Relaxed point defects in Ag3InGa2Se6 (I-4)

Each is one defect in a periodic cell, named by the atoms that it adds and removes. Nearby atoms may have rearranged, and its site needn't be the most stable one. Unless it was free, the lattice is the bulk crystal's, which may come from another functional.

One interstitial Mg atom (Ag24Ga16In8MgSe48), relaxed in r2SCAN+rVV10:
97
Lattice="0 12.0545 0 12.0545 0 0 3.0136 3.0136 -16.8429" pbc="T T T"
Ga 6.019 6.066 -16.786
Ag 15.049 9.005 -16.839
Ga 6.058 12.045 -16.826
Ag 15.046 15.021 -16.832
Ag 9.011 9.098 -16.731
Se 10.486 13.497 -15.665
Se 13.617 10.801 -15.575
Se 13.579 4.707 -15.516
Se 10.513 7.309 -15.509
Se 4.567 13.405 -15.497
Se 7.491 4.754 -15.389
Se 4.523 7.407 -15.437
Se 7.48 10.732 -15.398
Ag 12.299 8.865 -14.346
Ag 12.069 2.945 -14.221
Ga 3.069 12.052 -14.179
Ga 9.138 12.083 -14.245
Ga 3.017 6.019 -14.144
Ag 6.111 2.926 -14.045
Ga 9.021 6.054 -14.036
Ag 6.113 8.871 -13.891
Se 10.639 10.591 -13.213
Se 10.453 4.524 -12.835
Se 4.467 4.618 -12.806
Se 4.365 10.56 -12.796
Se 13.807 13.578 -12.849
Se 13.639 7.345 -12.729
Se 7.739 13.397 -12.739
Se 8.006 7.665 -12.582
Ag 5.975 6.373 -11.593
Ag 12.088 12.167 -11.555
In 9.071 3.006 -11.261
In 2.922 9.023 -11.276
Ag 6.087 11.91 -11.335
In 3.089 3.064 -11.246
Ag 11.872 5.992 -11.217
In 9.926 10.508 -10.641
Se 7.393 4.515 -9.889
Mg 7.915 7.731 -9.942
Se 4.709 13.655 -9.851
Se 13.459 4.42 -9.81
Se 10.589 7.786 -9.818
Se 13.373 10.447 -9.806
Se 10.676 13.665 -9.757
Se 4.466 7.563 -9.75
Se 7.171 10.225 -9.657
Ag 9.519 5.634 -8.802
Ag 3.041 12.057 -8.573
Ga 6.063 3.03 -8.448
Ga 12.121 2.989 -8.409
Ag 3 5.893 -8.372
Ag 8.993 11.919 -8.389
Ga 12.067 8.989 -8.316
Ga 5.628 9.104 -8.248
Se 7.286 7.595 -7.222
Se 1.461 1.541 -7.09
Se 7.445 1.557 -7.119
Se 4.612 4.319 -7.025
Se 10.715 4.315 -6.953
Se 1.457 7.579 -7.023
Se 10.665 10.394 -6.939
Se 4.333 10.51 -6.852
In 6.018 5.972 -5.617
Ag 8.87 8.957 -5.617
In 5.98 12.087 -5.576
In 12.065 12.08 -5.556
Ag 2.917 2.981 -5.463
Ag 8.925 2.992 -5.501
In 12.056 6.034 -5.531
Ag 2.821 8.979 -5.272
Se 10.467 1.426 -4.077
Se 4.484 7.382 -4.061
Se 10.404 7.428 -4.108
Se 7.585 10.677 -4.104
Se 4.442 1.419 -4.015
Se 1.564 4.651 -4.001
Se 7.576 4.652 -4.037
Se 1.481 10.726 -3.918
Ga 3.05 6.018 -2.672
Ga 9.033 6.036 -2.691
Ag 12.033 8.907 -2.669
Ag 6.067 9.017 -2.695
Ga 9.054 12.049 -2.746
Ga 3.026 12.066 -2.653
Ag 6.024 3.025 -2.633
Ag 12.073 2.964 -2.641
Se 7.737 1.489 -1.379
Se 10.356 4.517 -1.364
Se 4.365 10.533 -1.36
Se 10.378 10.546 -1.409
Se 1.711 1.503 -1.275
Se 4.358 4.54 -1.291
Se 1.719 7.507 -1.325
Se 7.712 7.512 -1.312
Ag 5.89 0.167 -0.043
Ga 9.025 3.006 -0.007
Ga 9.029 9.093 -0.029

One interstitial Mg atom (Ag24Ga16In8MgSe48, charge +1, atomic moments summing to 0.7 μB), relaxed in r2SCAN+rVV10:
97
Lattice="0 12.0545 0 12.0545 0 0 3.0136 3.0136 -16.8429" pbc="T T T"
Ag 15.059 3.023 -16.822
Ga 6.026 6.049 -16.811
Ga 6.041 12.042 -16.825
Ag 9.014 9.132 -16.741
Se 10.488 13.448 -15.625
Se 13.539 4.699 -15.501
Se 10.499 7.314 -15.529
Se 4.504 7.387 -15.484
Se 13.564 10.757 -15.519
Se 4.52 13.384 -15.506
Se 7.484 4.728 -15.406
Se 7.463 10.727 -15.382
Ag 12.198 8.861 -14.269
Ag 12.07 2.907 -14.188
Ga 3.004 6.015 -14.178
Ga 3.033 12.043 -14.165
Ga 9.077 12.098 -14.207
Ag 6.072 2.908 -14.082
Ga 9.024 6.026 -14.075
Ag 6.083 8.818 -13.93
Se 10.585 10.608 -13.092
Se 10.471 4.541 -12.837
Se 4.416 4.581 -12.835
Se 4.386 10.557 -12.822
Se 13.749 13.514 -12.789
Se 13.682 7.379 -12.735
Se 7.716 13.439 -12.721
Se 8.015 7.656 -12.635
Ag 5.949 6.346 -11.727
Ag 5.967 12.039 -11.365
Ag 12.085 12.081 -11.393
In 9.076 3.047 -11.27
Ag 11.919 6.041 -11.28
In 2.994 9.019 -11.274
In 3.032 3.063 -11.248
In 9.96 10.277 -10.591
Mg 7.832 7.638 -10.038
Se 7.364 4.527 -9.923
Se 7.222 10.226 -9.858
Se 13.418 4.435 -9.805
Se 4.586 7.582 -9.753
Se 10.582 7.721 -9.76
Se 13.421 10.389 -9.768
Se 4.644 13.681 -9.803
Se 10.632 13.664 -9.759
Ga 6.06 3.044 -8.456
Ag 9.201 5.759 -8.478
Ag 8.922 11.903 -8.538
Ag 3.003 12.063 -8.492
Ga 12.087 2.994 -8.404
Ag 3.018 5.924 -8.416
Ga 12.099 8.952 -8.281
Ga 5.777 9.117 -8.262
Se 7.463 1.555 -7.155
Se 7.39 7.612 -7.185
Se 1.44 1.581 -7.067
Se 10.695 4.341 -6.957
Se 4.634 4.365 -7.043
Se 1.487 7.563 -6.998
Se 10.664 10.448 -7.035
Se 4.448 10.514 -6.91
In 6.043 5.985 -5.596
Ag 8.991 9.017 -5.591
In 6.025 12.113 -5.557
In 12.063 12.081 -5.555
Ag 8.954 2.939 -5.504
Ag 2.982 2.999 -5.482
In 12.071 6.017 -5.51
Ag 2.937 8.999 -5.331
Se 10.481 1.405 -4.05
Se 7.611 4.636 -4.06
Se 10.44 7.428 -4.086
Se 7.607 10.67 -4.1
Se 4.454 1.413 -4.018
Se 1.591 4.632 -4.006
Se 4.513 7.388 -4.046
Se 1.522 10.698 -3.982
Ga 3.059 6.015 -2.678
Ga 9.043 6.029 -2.694
Ag 12.027 8.979 -2.66
Ag 6.058 9.066 -2.677
Ga 9.054 12.042 -2.72
Ga 3.023 12.056 -2.668
Ag 6.027 3.049 -2.648
Ag 12.064 2.994 -2.639
Se 7.725 1.496 -1.383
Se 1.719 7.525 -1.358
Se 10.375 10.556 -1.359
Se 1.709 1.503 -1.31
Se 4.366 4.547 -1.287
Se 10.368 4.534 -1.344
Se 7.707 7.516 -1.34
Se 4.352 10.545 -1.336
Ag 5.936 0.136 -0.018
Ga 9.024 3.01 -0.02
Ag 0.001 6.057 -0.003
Ga 9.028 9.059 -0.025

One interstitial Zn atom (Ag24Ga16In8Se48Zn, charge +2), relaxed in r2SCAN+rVV10:
97
Lattice="0 12.0545 0 12.0545 0 0 3.0136 3.0136 -16.8429" pbc="T T T"
Ag 3.021 3.05 -16.835
Se 7.481 10.682 -15.553
Se 7.525 4.726 -15.472
Se 13.554 4.703 -15.502
Se 4.526 7.321 -15.474
Se 10.549 7.346 -15.508
Se 13.556 10.809 -15.504
Se 10.542 13.29 -15.512
Se 4.572 13.422 -15.55
Ga 8.839 12.042 -14.164
Ga 3.205 12.058 -14.167
Ag 12.087 3.002 -14.121
Ag 6.022 3.054 -14.116
Ga 2.989 6.025 -14.141
Ga 9.066 6.02 -14.143
Ag 6.032 8.992 -14.126
Ag 12.011 9.031 -14.113
Zn 12.046 12.052 -13.948
Se 10.426 4.549 -12.804
Se 4.358 4.582 -12.779
Se 7.692 7.462 -12.782
Se 13.681 7.496 -12.802
Se 4.439 10.576 -12.775
Se 10.287 10.621 -12.786
Se 7.611 13.524 -12.768
Se 13.813 13.478 -12.785
Ag 12.046 6.027 -11.39
Ag 6.021 6.023 -11.34
Ag 6.02 12.048 -11.294
Ag 12.047 12.05 -11.304
In 9.04 3.025 -11.225
In 3.011 9.024 -11.227
In 3.054 3.136 -11.093
In 8.992 8.91 -11.091
Se 7.426 4.438 -9.791
Se 13.397 4.472 -9.756
Se 4.625 7.618 -9.788
Se 7.432 10.459 -9.76
Se 13.459 10.458 -9.79
Se 4.62 13.649 -9.761
Se 10.644 13.648 -9.785
Se 10.707 7.584 -9.745
Ga 6.047 3.017 -8.403
Ga 12.038 3.002 -8.392
Ag 3.013 6.035 -8.397
Ag 9.019 6.03 -8.393
Ga 6.004 9.041 -8.401
Ga 12.073 9.054 -8.385
Ag 2.992 12.057 -8.395
Ag 9.053 12.051 -8.388
Se 1.421 1.62 -7.053
Se 7.452 1.602 -7.065
Se 4.607 4.415 -7.072
Se 10.624 4.421 -7.064
Se 7.428 7.641 -7.055
Se 4.591 10.452 -7.064
Se 1.435 7.649 -7.047
Se 10.647 10.45 -7.047
In 6.013 6.023 -5.599
In 12.063 6.021 -5.614
In 6.018 12.058 -5.609
In 12.07 12.061 -5.588
Ag 3.026 3.022 -5.496
Ag 9.042 3.009 -5.511
Ag 3.027 9.046 -5.482
Ag 9.04 9.037 -5.509
Se 4.474 1.395 -4.063
Se 10.507 1.41 -4.067
Se 1.559 4.638 -4.068
Se 7.577 4.619 -4.077
Se 4.452 7.402 -4.051
Se 10.487 7.403 -4.083
Se 1.584 10.68 -4.054
Se 7.599 10.679 -4.083
Ga 9.052 5.992 -2.779
Ga 9.039 12.083 -2.774
Ag 6.034 3.005 -2.662
Ag 12.059 3.029 -2.662
Ga 2.993 6.022 -2.726
Ag 6.035 9.045 -2.722
Ag 12.051 9.043 -2.727
Ga 3.035 12.068 -2.725
Se 1.703 1.497 -1.359
Se 4.323 4.532 -1.363
Se 1.653 7.53 -1.361
Se 7.693 7.474 -1.411
Se 4.374 10.558 -1.362
Se 10.391 10.601 -1.401
Se 7.73 1.481 -1.35
Se 10.355 4.544 -1.345
Ga 9.04 9.034 -0.241
Ga 3.016 9.044 -0.072
Ag 5.984 0.081 -0.029
Ga 3.016 3.013 -0.023
Ga 9.042 3.011 -0.02
Ag 0.05 5.949 -0.026
Ag 6.024 5.992 -0.001

One interstitial Zn atom (Ag24Ga16In8Se48Zn), loosely relaxed in r2SCAN+rVV10:
97
Lattice="0 12.0545 0 12.0545 0 0 3.0136 3.0136 -16.8429" pbc="T T T"
Ag 3.023 9.01 -16.732
Se 10.404 7.25 -15.663
Se 4.559 13.47 -15.656
Se 13.537 4.579 -15.563
Se 7.496 4.629 -15.515
Se 4.527 7.238 -15.53
Se 7.512 10.744 -15.479
Se 10.586 13.375 -15.534
Se 13.631 10.784 -15.43
Ga 3.074 5.8 -14.214
Ga 8.993 5.952 -14.184
Ga 9.083 12.048 -14.21
Ga 3.241 12.129 -14.182
Ag 6.102 2.859 -14.119
Ag 12.074 2.94 -14.071
Ag 6.025 8.909 -14.149
Ag 11.725 8.221 -13.722
Zn 13.02 10.386 -13.01
Se 4.652 10.724 -12.854
Se 4.515 4.475 -12.803
Se 10.461 4.604 -12.819
Se 13.919 7.264 -12.809
Se 7.679 7.409 -12.77
Se 10.434 10.54 -12.829
Se 7.785 13.465 -12.769
Se 13.773 13.46 -12.785
Ag 12.072 6.115 -11.39
In 2.769 9.462 -11.406
In 9.075 3.074 -11.255
Ag 5.867 6.146 -11.263
In 3.038 3.035 -11.235
In 9.037 8.979 -11.207
Ag 6.124 12.136 -11.24
Ag 12.11 12.052 -11.158
Se 4.445 7.882 -9.962
Se 7.41 4.482 -9.853
Se 13.463 4.459 -9.811
Se 10.719 7.658 -9.756
Se 7.49 10.458 -9.764
Se 4.637 13.671 -9.757
Se 10.646 13.697 -9.769
Se 13.489 10.643 -9.377
Ag 3.065 6.143 -8.557
Ag 9.04 6.045 -8.454
Ga 5.962 9.044 -8.514
Ga 6.056 3.054 -8.447
Ga 12.076 3.055 -8.421
Ag 9.093 12.064 -8.372
Ga 12.058 9.096 -8.304
Ag 3.131 12.249 -8.142
Se 7.38 7.621 -7.151
Se 7.469 1.652 -7.08
Se 10.621 4.445 -7.088
Se 4.602 4.482 -7.145
Se 1.42 7.598 -7.049
Se 4.654 10.432 -7.035
Se 1.382 1.733 -6.948
Se 10.557 10.407 -6.947
In 6.019 6.031 -5.621
In 12.061 6.002 -5.596
In 6.081 12.059 -5.635
In 12.046 12.052 -5.617
Ag 9.084 3.025 -5.491
Ag 3.129 3.103 -5.482
Ag 8.929 8.919 -5.484
Ag 3.025 9.012 -5.523
Se 4.493 1.37 -4.109
Se 10.488 1.365 -4.055
Se 7.593 4.645 -4.079
Se 4.468 7.401 -4.053
Se 10.49 7.387 -4.063
Se 1.577 10.66 -4.1
Se 7.588 10.654 -4.07
Se 1.567 4.629 -4.044
Ga 3.043 12.033 -2.781
Ag 6.039 2.994 -2.707
Ag 12.018 3.016 -2.68
Ga 3.02 6.011 -2.716
Ga 9.06 5.99 -2.725
Ag 6.089 8.976 -2.673
Ag 12.131 8.976 -2.715
Ga 9.05 12.01 -2.741
Se 1.74 1.506 -1.45
Se 7.726 1.457 -1.396
Se 4.369 4.522 -1.372
Se 4.378 10.541 -1.421
Se 10.393 10.495 -1.421
Se 10.374 4.529 -1.314
Se 1.704 7.48 -1.313
Se 7.777 7.495 -1.333
Ag 12.056 0.036 -0.168
Ga 3.044 2.985 -0.06
Ga 3.057 9.051 -0.065
Ga 9.054 2.951 -0.044
Ag 5.977 6.128 -0.027
Ga 9.09 9.036 -0.022
Ag 6.035 12.042 -0.017

One interstitial Zn atom (Ag24Ga16In8Se48Zn, charge +1, atomic moments summing to 0.7 μB), relaxed in r2SCAN+rVV10:
97
Lattice="0 12.0545 0 12.0545 0 0 3.0136 3.0136 -16.8429" pbc="T T T"
Ag 3.026 3.021 -16.797
Ag 3.016 9.034 -16.794
Se 7.546 4.669 -15.532
Se 13.552 4.714 -15.495
Se 4.527 7.332 -15.488
Se 10.535 7.372 -15.538
Se 7.482 10.716 -15.53
Se 13.559 10.739 -15.49
Se 4.512 13.363 -15.48
Se 10.594 13.396 -15.533
Ga 9.042 12.054 -14.33
Ag 5.961 3.06 -14.188
Ga 9.041 6.022 -14.216
Ag 12.124 8.978 -14.196
Ag 12.119 2.985 -14.112
Ga 3.008 6.022 -14.147
Ag 5.97 9.056 -14.109
Ga 3.007 12.045 -14.124
Se 10.476 4.64 -12.855
Se 7.61 7.403 -12.852
Se 10.332 10.55 -12.853
Se 4.365 4.573 -12.779
Se 13.712 7.472 -12.774
Se 7.752 13.554 -12.845
Se 4.411 10.653 -12.74
Se 13.669 13.444 -12.737
In 9.053 3.24 -11.253
Ag 5.962 6.043 -11.323
Ag 12.107 6.009 -11.318
In 9.032 8.813 -11.257
Ag 6.177 12.04 -11.322
Ag 11.894 12.066 -11.316
In 3.025 2.973 -11.235
In 3.002 9.072 -11.236
Zn 9.047 12.056 -11.133
Se 10.626 1.75 -9.773
Se 13.525 4.44 -9.777
Se 7.382 4.484 -9.757
Se 4.551 7.607 -9.769
Se 7.451 10.302 -9.782
Se 13.401 10.489 -9.822
Se 4.677 13.612 -9.816
Se 10.692 7.565 -9.749
Ag 3.015 12.043 -8.474
Ag 9.036 12.049 -8.464
Ga 6.024 2.984 -8.407
Ag 3.01 6.017 -8.352
Ag 9.035 6.019 -8.358
Ga 12.062 9.063 -8.408
Ga 12.151 3.086 -8.345
Ga 5.931 8.967 -8.345
Se 1.449 1.579 -7.058
Se 7.457 1.583 -7.069
Se 10.628 10.469 -7.074
Se 4.614 4.386 -7.047
Se 10.67 4.442 -7.023
Se 7.414 7.613 -7.02
Se 1.421 7.666 -7.048
Se 4.582 10.469 -7.046
In 6.029 5.979 -5.557
In 12.057 6.075 -5.562
In 6.026 12.054 -5.575
In 12.055 12.056 -5.584
Ag 2.998 3.006 -5.48
Ag 9.042 3.015 -5.521
Ag 3.026 9.046 -5.468
Ag 9.027 9.063 -5.522
Se 10.489 1.395 -4.068
Se 1.566 4.657 -4.061
Se 4.464 7.397 -4.054
Se 10.462 7.44 -4.057
Se 1.564 10.675 -4.052
Se 4.465 1.392 -4.047
Se 7.611 4.616 -4.034
Se 7.597 10.675 -4.048
Ag 6.029 3.007 -2.657
Ag 12.062 3.017 -2.689
Ga 3.013 6.025 -2.711
Ga 9.052 6.025 -2.714
Ag 6.027 9.036 -2.685
Ag 12.054 9.039 -2.689
Ga 3.01 12.065 -2.717
Ga 9.055 12.062 -2.72
Se 1.68 1.494 -1.35
Se 10.384 4.54 -1.35
Se 1.663 7.507 -1.357
Se 7.728 7.529 -1.359
Se 4.319 10.546 -1.364
Se 10.392 10.579 -1.354
Se 7.73 1.492 -1.35
Se 4.331 4.527 -1.348
Ga 9.074 9.041 -0.051
Ga 3.011 3.004 -0.02
Ga 9.05 3.022 -0.03
Ag 6.015 6.05 -0.02
Ga 2.971 9.045 -0.048
Ag 6.036 12.027 -0.031

One interstitial Cl atom (Ag24ClGa16In8Se48, charge -1), relaxed in r2SCAN+rVV10:
97
Lattice="0 12.0545 0 12.0545 0 0 3.0136 3.0136 -16.8429" pbc="T T T"
Ag 9.047 3.097 -16.817
Se 10.554 7.406 -15.553
Se 13.589 4.737 -15.524
Se 7.545 4.763 -15.481
Se 4.548 7.391 -15.505
Se 7.52 10.786 -15.516
Se 13.606 10.787 -15.524
Se 4.547 13.423 -15.505
Se 10.566 13.423 -15.542
Ag 12.109 3.011 -14.165
Ga 3.051 6.04 -14.168
Ga 9.069 6.105 -14.161
Ag 12.117 9.05 -14.202
Ga 9.075 12.078 -14.186
Ag 6.114 2.99 -14.11
Ag 6.105 9.026 -14.125
Ga 3.067 12.073 -14.149
Se 10.46 4.63 -12.88
Se 10.432 10.592 -12.924
Se 4.435 4.589 -12.833
Se 7.752 7.536 -12.753
Se 13.728 7.489 -12.837
Se 4.454 10.619 -12.815
Se 7.741 13.508 -12.762
Se 13.749 13.526 -12.804
Ag 12.093 6.027 -11.384
Ag 6.066 6.077 -11.421
Ag 12.038 12.148 -11.414
In 3.055 3.049 -11.255
In 9.09 3.133 -11.274
In 3.085 9.02 -11.275
Ag 6.056 12.096 -11.334
In 9.115 9.147 -11.126
Se 10.676 1.833 -9.793
Se 7.408 4.469 -9.813
Se 13.579 4.545 -9.804
Se 4.549 7.481 -9.799
Se 10.665 7.505 -9.777
Se 13.582 10.46 -9.85
Se 4.626 13.654 -9.784
Se 7.218 10.375 -9.731
Cl 10.423 10.861 -9.559
Ga 6.108 2.962 -8.46
Ga 12.091 3.182 -8.498
Ga 11.971 9.148 -8.523
Ag 9.084 5.926 -8.373
Ga 5.853 8.945 -8.434
Ag 3.095 11.991 -8.389
Ag 3.123 5.911 -8.218
Ag 8.734 11.158 -7.565
Se 7.544 1.485 -7.156
Se 1.41 1.623 -7.189
Se 1.455 7.627 -7.178
Se 7.374 7.556 -7.136
Se 4.701 4.259 -6.969
Se 10.709 4.434 -6.969
Se 4.562 10.363 -6.947
Se 10.935 10.029 -6.455
Ag 8.953 3.019 -5.565
In 6.028 5.993 -5.578
In 12.071 6.179 -5.617
In 6.008 12.089 -5.635
In 12.081 12.171 -5.614
Ag 2.838 3.011 -5.5
Ag 8.633 9.066 -5.47
Ag 2.806 9.009 -5.433
Se 4.444 1.45 -4.11
Se 10.47 1.456 -4.08
Se 1.523 4.726 -4.053
Se 4.439 7.423 -4.103
Se 10.371 7.459 -4.112
Se 7.602 4.642 -4.028
Se 1.573 10.795 -4.006
Se 7.474 10.766 -3.934
Ag 12.056 9.008 -2.803
Ag 6.032 2.983 -2.687
Ag 12.097 3.003 -2.679
Ga 3.027 6.045 -2.722
Ga 9.078 6.022 -2.707
Ga 3.091 12.091 -2.706
Ga 9.083 12.089 -2.717
Ag 6.004 8.936 -2.636
Se 4.354 4.548 -1.373
Se 1.706 7.576 -1.392
Se 10.41 10.568 -1.399
Se 1.739 1.513 -1.341
Se 7.762 1.526 -1.347
Se 10.417 4.552 -1.348
Se 7.763 7.52 -1.328
Se 4.395 10.588 -1.343
Ag 0.009 0.014 -0.007
Ga 3.03 3.051 -0.009
Ga 9.063 3.058 -0.015
Ag 0.048 6.076 0.002
Ag 5.988 6.085 -0.002
Ga 3.019 9.092 -0.033
Ga 9.07 9.088 -0.029

One interstitial Cl atom (Ag24ClGa16In8Se48, charge +1), loosely relaxed in r2SCAN+rVV10:
97
Lattice="0 12.0545 0 12.0545 0 0 3.0136 3.0136 -16.8429" pbc="T T T"
Ag 3.017 3.081 -16.784
Ga 12.099 6.076 -16.793
Ag 9.323 9.265 -16.783
Ga 12.121 12.142 -16.818
Ga 5.772 5.727 -16.466
Se 10.445 7.29 -15.54
Se 7.544 10.675 -15.479
Se 13.554 10.691 -15.515
Se 4.479 13.308 -15.544
Se 10.494 13.393 -15.545
Se 13.492 4.665 -15.42
Se 7.473 4.518 -15.328
Se 4.288 7.242 -15.338
Ag 5.914 9 -14.171
Ag 11.971 8.993 -14.208
Ga 9.043 12.032 -14.159
Ag 11.961 2.953 -14.099
Ga 8.974 5.988 -14.106
Ga 2.975 12.027 -14.142
Ag 5.821 2.88 -13.989
Ga 2.826 5.968 -13.953
Se 10.399 4.594 -12.76
Se 7.609 7.481 -12.819
Se 4.353 10.597 -12.789
Se 10.443 10.616 -12.807
Se 7.662 13.46 -12.793
Se 13.656 13.479 -12.792
Se 4.305 4.569 -12.668
Se 13.527 7.479 -12.692
Ag 5.926 12.124 -11.364
In 9.015 2.992 -11.261
Ag 6.011 6.047 -11.319
In 9.015 9.06 -11.303
Ag 12.005 12.087 -11.307
In 2.928 2.965 -11.175
Ag 11.946 6.011 -11.202
In 2.953 9.044 -11.247
Se 7.414 10.529 -9.885
Se 7.419 4.43 -9.804
Se 4.594 7.648 -9.799
Se 13.412 10.471 -9.787
Se 10.597 13.655 -9.751
Se 13.389 4.413 -9.722
Se 10.539 7.654 -9.748
Se 4.571 13.641 -9.726
Ga 6.059 9.087 -8.536
Ga 6.01 3.033 -8.442
Ga 11.988 2.994 -8.365
Ag 9.142 5.834 -8.382
Ag 3.031 5.992 -8.435
Ga 11.991 9.057 -8.447
Ag 2.974 11.987 -8.372
Ag 8.976 12.048 -8.403
Se 7.558 7.681 -7.256
Se 1.41 1.597 -7.067
Se 1.379 7.616 -7.149
Se 4.69 10.461 -7.11
Se 10.618 10.482 -7.063
Se 7.439 1.667 -7.046
Se 4.624 4.434 -7.046
Se 10.628 4.335 -6.859
In 5.957 6.293 -5.847
Ag 2.71 9.379 -5.767
Ag 2.915 3.104 -5.552
In 12.15 6.014 -5.566
In 6.061 12.06 -5.612
In 12.006 12.107 -5.597
Ag 9 9.066 -5.543
Ag 8.788 3.057 -5.287
Se 4.395 7.78 -4.439
Se 4.266 1.268 -4.198
Se 10.487 7.419 -4.132
Se 7.643 10.719 -4.053
Se 10.482 1.478 -4.045
Se 1.702 4.717 -3.955
Se 7.388 4.949 -4.028
Se 1.375 10.65 -3.98
Ga 3.429 6.145 -2.999
Ag 5.971 9.08 -2.802
Ga 9.076 6.161 -2.666
Ga 2.938 11.957 -2.712
Ga 9.179 12.01 -2.716
Ag 12.062 3.106 -2.645
Ag 12.11 8.771 -2.57
Ag 5.868 2.18 -2.471
Se 5.534 4.804 -2.346
Se 1.668 1.503 -1.37
Se 1.95 7.387 -1.429
Se 7.778 7.743 -1.432
Se 4.328 10.546 -1.353
Se 10.513 10.526 -1.356
Se 7.905 1.394 -1.252
Se 10.352 4.612 -1.326
Cl 3.767 4.595 -0.42
Ag 5.973 0.077 -0.069
Ag 0.133 6.103 -0.028
Ga 3.043 8.991 -0.002

One interstitial Cl atom (Ag24ClGa16In8Se48, atomic moments summing to 0.8 μB), loosely relaxed in r2SCAN+rVV10:
97
Lattice="0 12.0545 0 12.0545 0 0 3.0136 3.0136 -16.8429" pbc="T T T"
Ag 9.055 3.085 -16.82
Se 10.542 7.415 -15.565
Se 13.573 4.718 -15.518
Se 7.544 4.76 -15.496
Se 4.538 7.378 -15.499
Se 7.515 10.781 -15.509
Se 13.598 10.779 -15.53
Se 4.517 13.424 -15.483
Se 10.57 13.424 -15.532
Ga 3.039 6.023 -14.173
Ga 9.054 6.113 -14.184
Ag 12.111 9.044 -14.219
Ga 9.065 12.088 -14.196
Ag 6.11 3.001 -14.135
Ag 12.107 3.006 -14.142
Ag 6.09 9.023 -14.132
Ga 3.038 12.058 -14.138
Se 10.458 4.657 -12.896
Se 10.442 10.597 -12.93
Se 4.408 4.558 -12.831
Se 7.716 7.511 -12.758
Se 13.709 7.476 -12.844
Se 4.45 10.623 -12.81
Se 7.733 13.517 -12.775
Se 13.678 13.471 -12.746
Ag 6.035 6.046 -11.403
Ag 12.091 6.012 -11.37
Ag 6.072 12.092 -11.35
In 9.073 3.162 -11.313
In 3.083 8.998 -11.315
Ag 12.065 12.06 -11.273
In 3.033 3.032 -11.236
In 9.107 9.113 -11.186
Se 10.681 1.885 -9.821
Se 7.416 4.469 -9.807
Se 13.59 4.56 -9.785
Se 4.564 7.515 -9.798
Se 10.665 7.531 -9.792
Se 7.263 10.382 -9.751
Se 13.64 10.432 -9.783
Se 4.643 13.649 -9.795
Cl 10.485 10.921 -9.608
Ga 6.122 2.95 -8.457
Ga 12.097 3.199 -8.482
Ga 12.007 9.09 -8.496
Ag 9.082 5.955 -8.39
Ga 5.88 8.962 -8.423
Ag 3.116 12.04 -8.355
Ag 3.155 5.928 -8.228
Ag 8.778 11.154 -7.672
Se 7.556 1.464 -7.157
Se 1.402 1.635 -7.179
Se 1.463 7.611 -7.153
Se 7.383 7.565 -7.131
Se 4.715 4.26 -6.98
Se 10.686 4.444 -6.984
Se 4.575 10.381 -6.958
Se 10.91 10.075 -6.514
Ag 8.958 3.01 -5.566
In 6.032 5.994 -5.57
In 12.057 6.155 -5.598
In 6.006 12.103 -5.614
In 12.101 12.182 -5.581
Ag 2.862 3.025 -5.505
Ag 8.659 9.061 -5.467
Ag 2.845 9.014 -5.447
Se 4.436 1.451 -4.098
Se 10.465 1.453 -4.075
Se 1.528 4.719 -4.053
Se 4.442 7.422 -4.098
Se 10.379 7.462 -4.103
Se 7.61 4.638 -4.034
Se 1.581 10.773 -4.01
Se 7.481 10.757 -3.945
Ag 12.046 9.018 -2.78
Ag 6.032 2.993 -2.689
Ag 12.087 3.013 -2.684
Ga 3.021 6.05 -2.717
Ga 9.075 6.022 -2.702
Ga 3.082 12.086 -2.696
Ga 9.072 12.089 -2.713
Ag 5.991 8.953 -2.634
Se 4.347 4.55 -1.373
Se 1.699 7.577 -1.384
Se 10.403 10.577 -1.392
Se 1.728 1.519 -1.35
Se 7.748 1.528 -1.349
Se 10.411 4.55 -1.34
Se 7.758 7.53 -1.338
Se 4.378 10.587 -1.325
Ag 0.015 0.026 -0.02
Ga 3.023 3.052 -0.015
Ga 9.054 3.051 -0.014
Ag 0.05 6.068 0.002
Ag 5.985 6.095 -0.021
Ga 3.003 9.092 -0.014
Ga 9.065 9.089 -0.034
